Relaxed structures from a DFT study of C2H2 adsorbed on Si(100)-(2×1), with one Cl on each dimer atom

They can include metastable forms and reference structures, such as a clean host or a free molecule. Learned potentials proposed many of the starting structures, and made any amorphous part.

A slab (C2Cl8H18Si56), relaxed in r2SCAN+rVV10 with the first 32 atoms held:
84
Lattice="10.8715 0 0 0 10.8715 0 0 0 32" pbc="T T F"
H 0.805 0.805 5.004
H 6.24 0.804 5
H 1.913 1.913 5.004
H 7.35 1.914 5
H 3.523 3.523 5.004
H 8.958 3.522 5
H 4.63 4.63 5.004
H 10.068 4.632 5
H 0.804 6.24 5
H 6.241 6.241 5.004
H 7.348 7.348 5.004
H 1.914 7.35 5
H 3.522 8.958 5
H 8.959 8.959 5.004
H 4.632 10.068 5
H 10.066 10.066 5.004
Si 0 0 5.927
Si 5.436 0 5.927
Si 2.718 2.718 5.927
Si 8.154 2.718 5.927
Si 0 5.436 5.927
Si 5.436 5.436 5.927
Si 2.718 8.154 5.927
Si 8.154 8.154 5.927
Si 4.077 1.359 7.286
Si 9.513 1.359 7.286
Si 1.359 4.077 7.286
Si 6.795 4.077 7.286
Si 4.077 6.795 7.286
Si 9.513 6.795 7.286
Si 1.359 9.513 7.286
Si 6.795 9.513 7.286
Si 8.132 0.022 8.643
Si 5.458 2.696 8.643
Si 10.85 2.74 8.643
Si 8.176 5.414 8.643
Si 2.696 5.458 8.643
Si 0.022 8.132 8.643
Si 5.414 8.176 8.643
Si 2.74 10.85 8.643
Si 1.359 1.359 9.922
Si 4.077 4.077 9.922
Si 6.795 6.795 9.922
Si 9.513 9.513 9.922
Si 6.795 1.359 10.077
Si 9.513 4.077 10.077
Si 1.36 6.795 10.078
Si 4.077 9.512 10.077
Si 0.001 0 11.244
Si 2.718 2.718 11.244
Si 5.436 5.436 11.244
Si 8.154 8.154 11.244
Si 5.436 0 11.473
Si 8.154 2.718 11.473
Si 0.001 5.436 11.474
Si 2.718 8.154 11.475
Si 9.579 1.294 12.723
Si 4.011 1.424 12.724
Si 1.425 4.012 12.725
Si 6.73 4.142 12.723
Si 4.143 6.729 12.726
Si 9.448 6.861 12.724
Si 6.86 9.447 12.724
Si 1.293 9.579 12.726
Si 2.213 0.506 13.938
Si 0.502 2.216 13.938
Si 4.934 3.22 13.936
Si 3.223 4.931 13.938
Si 7.652 5.938 13.937
Si 5.941 7.649 13.938
Si 10.366 8.659 13.938
Si 8.655 10.37 13.937
Cl 2.71 0.011 15.875
Cl 8.152 0.009 15.867
Cl 5.44 2.713 15.866
Cl 10.863 2.719 15.867
Cl 2.728 5.424 15.875
Cl 8.156 5.431 15.867
Cl 5.447 8.145 15.875
Cl 10.861 8.162 15.875
H 9.334 1.521 18.623
C 8.582 2.272 18.602
C 7.734 3.119 18.576
H 6.983 3.871 18.55

A slab (C2Cl8H18Si56), relaxed in r2SCAN+rVV10 with the first 32 atoms held:
84
Lattice="10.8715 0 0 0 10.8715 0 0 0 32" pbc="T T F"
H 0.805 0.805 5.004
H 6.24 0.804 5
H 1.913 1.913 5.004
H 7.35 1.914 5
H 3.523 3.523 5.004
H 8.958 3.522 5
H 4.63 4.63 5.004
H 10.068 4.632 5
H 0.804 6.24 5
H 6.241 6.241 5.004
H 7.348 7.348 5.004
H 1.914 7.35 5
H 3.522 8.958 5
H 8.959 8.959 5.004
H 4.632 10.068 5
H 10.066 10.066 5.004
Si 0 0 5.927
Si 5.436 0 5.927
Si 2.718 2.718 5.927
Si 8.154 2.718 5.927
Si 0 5.436 5.927
Si 5.436 5.436 5.927
Si 2.718 8.154 5.927
Si 8.154 8.154 5.927
Si 4.077 1.359 7.286
Si 9.513 1.359 7.286
Si 1.359 4.077 7.286
Si 6.795 4.077 7.286
Si 4.077 6.795 7.286
Si 9.513 6.795 7.286
Si 1.359 9.513 7.286
Si 6.795 9.513 7.286
Si 8.132 0.022 8.643
Si 5.458 2.696 8.642
Si 10.85 2.74 8.643
Si 8.176 5.414 8.643
Si 2.696 5.458 8.642
Si 0.022 8.132 8.643
Si 5.415 8.176 8.643
Si 2.74 10.85 8.643
Si 1.359 1.359 9.922
Si 4.077 4.077 9.921
Si 6.795 6.795 9.923
Si 9.513 9.512 9.923
Si 6.795 1.359 10.077
Si 9.513 4.077 10.077
Si 1.359 6.795 10.077
Si 4.077 9.513 10.077
Si 0 0.002 11.244
Si 2.719 2.718 11.243
Si 5.435 5.436 11.243
Si 8.154 8.153 11.246
Si 5.436 0.001 11.473
Si 8.155 2.718 11.473
Si 0.002 5.435 11.474
Si 2.718 8.154 11.473
Si 9.579 1.296 12.726
Si 4.012 1.425 12.724
Si 1.427 4.01 12.724
Si 6.728 4.141 12.723
Si 4.142 6.729 12.725
Si 9.45 6.859 12.727
Si 6.86 9.448 12.725
Si 1.295 9.58 12.723
Si 2.215 0.505 13.938
Si 0.505 2.216 13.941
Si 4.932 3.222 13.938
Si 3.221 4.933 13.94
Si 7.647 5.94 13.932
Si 5.937 7.652 13.937
Si 10.368 8.661 13.935
Si 8.656 10.371 13.938
Cl 2.713 0.005 15.871
Cl 0.021 2.719 15.875
Cl 5.43 2.722 15.871
Cl 2.716 5.418 15.873
Cl 8.125 5.433 15.875
Cl 5.443 8.143 15.873
Cl 0.001 8.175 15.874
Cl 8.163 10.865 15.874
H 10.495 5.737 17.488
C 0.184 5.329 18.294
C 0.824 4.867 19.197
H 1.392 4.456 19.995

A slab (C2Cl8H18Si56), relaxed in r2SCAN+rVV10 with the first 32 atoms held:
84
Lattice="10.8715 0 0 0 10.8715 0 0 0 32" pbc="T T F"
H 0.805 0.805 5.004
H 6.24 0.804 5
H 1.913 1.913 5.004
H 7.35 1.914 5
H 3.523 3.523 5.004
H 8.958 3.522 5
H 4.63 4.63 5.004
H 10.068 4.632 5
H 0.804 6.24 5
H 6.241 6.241 5.004
H 7.348 7.348 5.004
H 1.914 7.35 5
H 3.522 8.958 5
H 8.959 8.959 5.004
H 4.632 10.068 5
H 10.066 10.066 5.004
Si 0 0 5.927
Si 5.436 0 5.927
Si 2.718 2.718 5.927
Si 8.154 2.718 5.927
Si 0 5.436 5.927
Si 5.436 5.436 5.927
Si 2.718 8.154 5.927
Si 8.154 8.154 5.927
Si 4.077 1.359 7.286
Si 9.513 1.359 7.286
Si 1.359 4.077 7.286
Si 6.795 4.077 7.286
Si 4.077 6.795 7.286
Si 9.513 6.795 7.286
Si 1.359 9.513 7.286
Si 6.795 9.513 7.286
Si 8.132 0.022 8.643
Si 5.458 2.696 8.643
Si 10.85 2.74 8.642
Si 8.175 5.414 8.642
Si 2.696 5.458 8.643
Si 0.022 8.132 8.643
Si 5.414 8.176 8.642
Si 2.74 10.85 8.643
Si 1.359 1.359 9.922
Si 4.077 4.077 9.922
Si 6.795 6.795 9.922
Si 9.512 9.513 9.922
Si 6.795 1.359 10.077
Si 9.513 4.077 10.076
Si 1.359 6.795 10.077
Si 4.077 9.513 10.077
Si 0 0.001 11.244
Si 2.717 2.718 11.243
Si 5.436 5.436 11.243
Si 8.153 8.153 11.244
Si 5.436 0.001 11.473
Si 8.154 2.718 11.473
Si 0 5.436 11.473
Si 2.718 8.154 11.473
Si 9.578 1.294 12.724
Si 4.012 1.427 12.724
Si 1.425 4.013 12.724
Si 6.729 4.142 12.724
Si 4.142 6.729 12.723
Si 9.448 6.861 12.725
Si 6.861 9.449 12.725
Si 1.293 9.578 12.724
Si 2.213 0.506 13.934
Si 0.502 2.217 13.937
Si 4.933 3.222 13.939
Si 3.222 4.933 13.938
Si 7.652 5.938 13.936
Si 5.941 7.648 13.932
Si 10.368 8.658 13.939
Si 8.658 10.37 13.939
Cl 2.699 0.011 15.876
Cl 0.006 2.71 15.872
Cl 5.425 2.716 15.87
Cl 2.724 5.431 15.872
Cl 8.145 5.443 15.872
Cl 5.443 8.126 15.877
Cl 10.865 8.162 15.873
Cl 8.154 10.865 15.871
H 5.301 10.607 17.35
C 5.601 0.228 18.244
C 5.945 0.785 19.247
H 6.245 1.28 20.139

A slab (C2Cl8H18Si56), relaxed in r2SCAN+rVV10 with the first 32 atoms held:
84
Lattice="10.8715 0 0 0 10.8715 0 0 0 32" pbc="T T F"
H 0.805 0.805 5.004
H 6.24 0.804 5
H 1.913 1.913 5.004
H 7.35 1.914 5
H 3.523 3.523 5.004
H 8.958 3.522 5
H 4.63 4.63 5.004
H 10.068 4.632 5
H 0.804 6.24 5
H 6.241 6.241 5.004
H 7.348 7.348 5.004
H 1.914 7.35 5
H 3.522 8.958 5
H 8.959 8.959 5.004
H 4.632 10.068 5
H 10.066 10.066 5.004
Si 0 0 5.927
Si 5.436 0 5.927
Si 2.718 2.718 5.927
Si 8.154 2.718 5.927
Si 0 5.436 5.927
Si 5.436 5.436 5.927
Si 2.718 8.154 5.927
Si 8.154 8.154 5.927
Si 4.077 1.359 7.286
Si 9.513 1.359 7.286
Si 1.359 4.077 7.286
Si 6.795 4.077 7.286
Si 4.077 6.795 7.286
Si 9.513 6.795 7.286
Si 1.359 9.513 7.286
Si 6.795 9.513 7.286
Si 8.132 0.022 8.643
Si 5.458 2.696 8.643
Si 10.85 2.74 8.643
Si 8.175 5.415 8.643
Si 2.696 5.458 8.643
Si 0.022 8.132 8.643
Si 5.414 8.176 8.643
Si 2.74 10.85 8.643
Si 1.358 1.359 9.922
Si 4.077 4.077 9.922
Si 6.794 6.795 9.923
Si 9.512 9.512 9.922
Si 6.795 1.359 10.077
Si 9.513 4.077 10.077
Si 1.359 6.795 10.077
Si 4.077 9.513 10.077
Si 10.87 0 11.243
Si 2.718 2.718 11.243
Si 5.435 5.436 11.245
Si 8.153 8.154 11.245
Si 5.436 0 11.473
Si 8.154 2.719 11.473
Si 0 5.437 11.473
Si 2.717 8.154 11.474
Si 9.579 1.294 12.724
Si 4.011 1.424 12.723
Si 1.423 4.011 12.723
Si 6.731 4.144 12.725
Si 4.143 6.731 12.725
Si 9.447 6.861 12.725
Si 6.86 9.448 12.724
Si 1.294 9.58 12.723
Si 2.216 0.503 13.939
Si 0.504 2.213 13.937
Si 4.935 3.219 13.936
Si 3.224 4.929 13.931
Si 7.65 5.941 13.939
Si 5.94 7.652 13.94
Si 10.368 8.659 13.935
Si 8.657 10.37 13.937
Cl 0.006 2.711 15.871
Cl 5.426 2.724 15.872
Cl 2.724 5.405 15.877
Cl 8.146 5.444 15.874
Cl 5.437 8.15 15.873
Cl 10.858 8.168 15.876
Cl 2.706 10.867 15.869
Cl 8.16 10.864 15.872
H 2.65 7.812 17.469
C 2.844 8.432 18.311
C 3.065 9.139 19.254
H 3.26 9.764 20.091

A slab (C2Cl8H18Si56), relaxed in r2SCAN+rVV10 with the first 32 atoms held:
84
Lattice="10.8715 0 0 0 10.8715 0 0 0 32" pbc="T T F"
H 0.805 0.805 5.004
H 6.24 0.804 5
H 1.913 1.913 5.004
H 7.35 1.914 5
H 3.523 3.523 5.004
H 8.958 3.522 5
H 4.63 4.63 5.004
H 10.068 4.632 5
H 0.804 6.24 5
H 6.241 6.241 5.004
H 7.348 7.348 5.004
H 1.914 7.35 5
H 3.522 8.958 5
H 8.959 8.959 5.004
H 4.632 10.068 5
H 10.066 10.066 5.004
Si 0 0 5.927
Si 5.436 0 5.927
Si 2.718 2.718 5.927
Si 8.154 2.718 5.927
Si 0 5.436 5.927
Si 5.436 5.436 5.927
Si 2.718 8.154 5.927
Si 8.154 8.154 5.927
Si 4.077 1.359 7.286
Si 9.513 1.359 7.286
Si 1.359 4.077 7.286
Si 6.795 4.077 7.286
Si 4.077 6.795 7.286
Si 9.513 6.795 7.286
Si 1.359 9.513 7.286
Si 6.795 9.513 7.286
Si 8.133 0.018 8.645
Si 5.458 2.696 8.641
Si 10.85 2.743 8.641
Si 8.176 5.415 8.643
Si 2.693 5.459 8.643
Si 0.021 8.133 8.644
Si 5.416 8.174 8.644
Si 2.74 10.85 8.642
Si 1.358 1.36 9.917
Si 4.075 4.077 9.917
Si 6.8 6.796 9.925
Si 9.512 9.508 9.93
Si 6.795 1.358 10.074
Si 9.516 4.082 10.077
Si 1.356 6.797 10.081
Si 4.075 9.509 10.076
Si 0.002 0.004 11.24
Si 2.719 2.715 11.239
Si 5.432 5.437 11.236
Si 8.162 8.142 11.261
Si 8.157 2.718 11.465
Si 10.868 5.442 11.485
Si 2.71 8.159 11.478
Si 5.438 10.866 11.468
Si 9.579 1.297 12.719
Si 4.01 1.415 12.717
Si 1.432 4.015 12.721
Si 6.729 4.141 12.707
Si 4.14 6.731 12.719
Si 6.865 9.449 12.723
Si 1.276 9.58 12.727
Si 9.456 6.864 12.765
Si 2.207 0.503 13.93
Si 0.504 2.223 13.928
Si 4.944 3.204 13.919
Si 3.245 4.918 13.928
Si 7.627 5.933 13.938
Si 5.933 7.658 13.931
Si 8.669 10.366 13.93
Si 10.379 8.658 13.994
H 10.715 6.169 15.672
C 10.772 8.307 15.768
Cl 8.161 0.018 15.863
Cl 5.426 2.684 15.852
Cl 0.005 2.759 15.859
Cl 2.816 5.378 15.89
Cl 7.995 5.383 15.895
Cl 5.434 8.161 15.865
Cl 2.677 10.865 15.875
C 10.842 7.071 16.258
H 0.043 9.149 16.441
Cl 0.258 6.721 17.918

A slab (C2Cl8H18Si56), relaxed in r2SCAN+rVV10 with the first 32 atoms held:
84
Lattice="10.8715 0 0 0 10.8715 0 0 0 32" pbc="T T F"
H 0.805 0.805 5.004
H 6.24 0.804 5
H 1.913 1.913 5.004
H 7.35 1.914 5
H 3.523 3.523 5.004
H 8.958 3.522 5
H 4.63 4.63 5.004
H 10.068 4.632 5
H 0.804 6.24 5
H 6.241 6.241 5.004
H 7.348 7.348 5.004
H 1.914 7.35 5
H 3.522 8.958 5
H 8.959 8.959 5.004
H 4.632 10.068 5
H 10.066 10.066 5.004
Si 0 0 5.927
Si 5.436 0 5.927
Si 2.718 2.718 5.927
Si 8.154 2.718 5.927
Si 0 5.436 5.927
Si 5.436 5.436 5.927
Si 2.718 8.154 5.927
Si 8.154 8.154 5.927
Si 4.077 1.359 7.286
Si 9.513 1.359 7.286
Si 1.359 4.077 7.286
Si 6.795 4.077 7.286
Si 4.077 6.795 7.286
Si 9.513 6.795 7.286
Si 1.359 9.513 7.286
Si 6.795 9.513 7.286
Si 8.132 0.022 8.643
Si 5.458 2.698 8.642
Si 10.849 2.739 8.642
Si 8.176 5.414 8.644
Si 2.696 5.458 8.642
Si 0.022 8.132 8.642
Si 5.415 8.176 8.643
Si 2.741 10.847 8.643
Si 1.359 1.357 9.918
Si 4.078 4.079 9.921
Si 6.794 6.794 9.924
Si 9.514 9.513 9.922
Si 6.794 1.361 10.076
Si 9.513 4.076 10.079
Si 1.359 6.796 10.077
Si 4.078 9.511 10.08
Si -0.001 0.002 11.244
Si 2.717 2.717 11.235
Si 5.431 5.441 11.246
Si 8.155 8.154 11.243
Si 5.436 0.004 11.473
Si 8.151 2.719 11.476
Si 0.005 5.432 11.474
Si 2.722 8.148 11.478
Si 9.576 1.294 12.728
Si 4.008 1.431 12.72
Si 1.443 4.014 12.718
Si 6.722 4.145 12.724
Si 4.128 6.709 12.738
Si 9.448 6.857 12.724
Si 6.862 9.451 12.721
Si 1.297 9.579 12.72
Si 2.213 0.507 13.934
Si 0.507 2.223 13.926
Si 4.924 3.229 13.939
Si 7.64 5.946 13.932
Si 5.929 7.657 13.925
Si 10.373 8.655 13.93
Si 8.661 10.364 13.94
Si 3.199 4.933 13.999
C 2.649 5.387 15.711
Cl 5.48 2.646 15.844
Cl 2.702 0.013 15.873
Cl 0.026 2.744 15.865
Cl 8.113 5.456 15.882
H 1.597 5.602 15.88
Cl 0.013 8.148 15.866
Cl 5.458 8.189 15.864
Cl 8.188 10.852 15.884
H 4.562 5.299 16.672
C 3.498 5.493 16.731
Cl 3.015 5.974 18.311
